Relaxed structures from a DFT study of these cases:
- an inhibitor layer of butyl(dimethylamino)dimethylsilane (bound by SiMe2(nBu)(NMe2) → SiC8H20N* + ½ H2) on bare Cu(111)
- a full inhibitor layer of butyl(dimethylamino)dimethylsilane (bound by SiMe2(nBu)(NMe2) → SiC8H20N* + ½ H2) on bare Cu(111)

They can include metastable forms and reference structures, such as a clean host or a free molecule. Learned potentials proposed many of the starting structures, and made any amorphous part.

A slab (C8Cu108H20NSi), relaxed in r2SCAN+rVV10 with the first 54 atoms held:
138
Lattice="13.0813 0 0 -6.5407 11.3288 0 0 0 27.5" pbc="T T F"
Cu 2.907 0 6
Cu 7.267 0 6
Cu 11.628 0 6
Cu 0.727 1.259 6
Cu 5.087 1.259 6
Cu 9.448 1.259 6
Cu -1.454 2.518 6
Cu 2.907 2.518 6
Cu 7.267 2.518 6
Cu 0.727 3.776 6
Cu 5.087 3.776 6
Cu 9.448 3.776 6
Cu -1.454 5.035 6
Cu 2.907 5.035 6
Cu 7.267 5.035 6
Cu -3.634 6.294 6
Cu 0.727 6.294 6
Cu 5.087 6.294 6
Cu -1.454 7.553 6
Cu 2.907 7.553 6
Cu 7.267 7.553 6
Cu -3.634 8.811 6
Cu 0.727 8.811 6
Cu 5.087 8.811 6
Cu -5.814 10.07 6
Cu -1.453 10.07 6
Cu 2.907 10.07 6
Cu 1.454 0 8.055
Cu 5.814 0 8.055
Cu 10.174 0 8.055
Cu -0.727 1.259 8.055
Cu 3.634 1.259 8.055
Cu 7.994 1.259 8.055
Cu 1.454 2.518 8.055
Cu 5.814 2.518 8.055
Cu 10.174 2.518 8.055
Cu -0.727 3.776 8.055
Cu 3.634 3.776 8.055
Cu 7.994 3.776 8.055
Cu -2.907 5.035 8.055
Cu 1.454 5.035 8.055
Cu 5.814 5.035 8.055
Cu -0.727 6.294 8.055
Cu 3.634 6.294 8.055
Cu 7.994 6.294 8.055
Cu -2.907 7.553 8.055
Cu 1.454 7.553 8.055
Cu 5.814 7.553 8.055
Cu -5.087 8.811 8.055
Cu -0.727 8.811 8.055
Cu 3.634 8.811 8.055
Cu -2.907 10.07 8.055
Cu 1.454 10.07 8.055
Cu 5.814 10.07 8.055
Cu 2.175 1.245 10.097
Cu 6.532 1.242 10.096
Cu 10.888 1.246 10.089
Cu -0.007 2.505 10.087
Cu 4.354 2.504 10.096
Cu 8.714 2.505 10.086
Cu -2.171 3.794 10.128
Cu 2.176 3.765 10.092
Cu 6.534 3.758 10.088
Cu -0.015 5.026 10.101
Cu 4.355 5.021 10.093
Cu 8.724 5.043 10.135
Cu -2.21 6.28 10.146
Cu 2.157 6.278 10.12
Cu 6.528 6.28 10.089
Cu -0.007 7.534 10.095
Cu 4.354 7.54 10.093
Cu 8.723 7.519 10.138
Cu -2.178 8.783 10.114
Cu 2.178 8.797 10.091
Cu 6.534 8.802 10.087
Cu -4.37 10.058 10.087
Cu -0.008 10.059 10.091
Cu 4.352 10.056 10.097
Cu -2.19 11.318 10.091
Cu 2.171 11.313 10.097
Cu 6.53 11.319 10.095
Cu 0.72 1.227 12.132
Cu 5.078 1.239 12.137
Cu 9.434 1.234 12.13
Cu 2.905 2.491 12.139
Cu 7.254 2.495 12.129
Cu 11.625 2.493 12.105
Cu 0.74 3.721 12.105
Cu 5.068 3.75 12.135
Cu 9.433 3.735 12.105
Cu 2.905 5.006 12.136
Cu 7.215 5.001 12.107
Cu 5.064 6.275 12.135
Cu 2.9 7.536 12.134
Cu 7.214 7.547 12.107
Cu -3.649 8.818 12.108
Cu 0.743 8.825 12.107
Cu 5.067 8.798 12.138
Cu -1.459 10.066 12.129
Cu 2.903 10.057 12.139
Cu 7.25 10.052 12.126
Cu -3.643 11.314 12.136
Cu 0.717 11.318 12.142
Cu 5.075 11.312 12.134
Cu -1.445 5.043 12.226
Cu 0.738 6.263 12.17
Cu -1.447 7.558 12.153
Cu 9.374 6.27 12.352
C -0.88 6.198 13.893
H -0.946 7.296 14.08
H 0.117 5.941 14.291
H 10.264 3.265 14.439
H -0.304 3.246 14.584
N 9.349 6.272 14.569
H 8.288 8.1 14.575
H 8.224 4.478 14.737
H 7.266 5.964 14.723
H -3.04 8.281 14.696
H 11.503 1.118 14.754
H 0.936 1.06 14.857
C -3.888 7.672 15.019
C 8.193 5.51 15.087
Si -2.155 5.574 15.104
C 10.787 3.718 15.295
C -0.933 3.035 15.464
C 12.043 1.522 15.623
C 0.32 0.849 15.74
H -6.317 11.093 15.817
H -3.976 7.735 16.111
H 10.16 3.513 16.172
H 8.168 5.518 16.186
H -0.397 3.455 16.324
H 11.425 1.29 16.498
H 0.868 1.207 16.616
C -1.755 6.261 16.803
H -1.55 7.333 16.788
H -0.861 5.764 17.19
H -2.562 6.079 17.518
